Relaxed structures: NiCo2Ge2

In NiCo2Ge2, every Ge atom was replaced by Si or Sn. Each began in the structure of NiCo2Ge2, and the atoms and the lattice relaxed within its symmetry.

NiCo2Ge2 (Pmma), relaxed in vdW-DF3-opt1 (Quantum ESPRESSO):
{"group": "Pmma", "cell": {"a": 4.919, "b": 3.765, "c": 6.58}, "sites": [["Co", "2a", 0, 0, 0], ["Co", "2e", 0.25, 0, 0.6655], ["Ge", "2e", 0.25, 0, 0.3114], ["Ge", "2f", 0.25, 0.5, 0.871], ["Ni", "2d", 0, 0.5, 0.5]]}

NiCo2Si2 (Pmma), relaxed in vdW-DF3-opt1 (Quantum ESPRESSO):
{"group": "Pmma", "cell": {"a": 4.815, "b": 3.68, "c": 6.393}, "sites": [["Co", "2a", 0, 0, 0], ["Co", "2e", 0.25, 0, 0.6666], ["Ni", "2d", 0, 0.5, 0.5], ["Si", "2e", 0.25, 0, 0.3108], ["Si", "2f", 0.25, 0.5, 0.8739]]}

NiCo2Sn2 (Pmma), held on the lattice of NiCo2Ge2, spin-polarized, relaxed in PBEsol (VASP):
{"group": "Pmma", "cell": {"a": 4.907, "b": 3.767, "c": 6.568}, "sites": [["Co", "2a", 0, 0, 0], ["Co", "2e", 0.25, 0, 0.6601], ["Ni", "2d", 0, 0.5, 0.5], ["Sn", "2e", 0.25, 0, 0.3074], ["Sn", "2f", 0.25, 0.5, 0.8698]]}
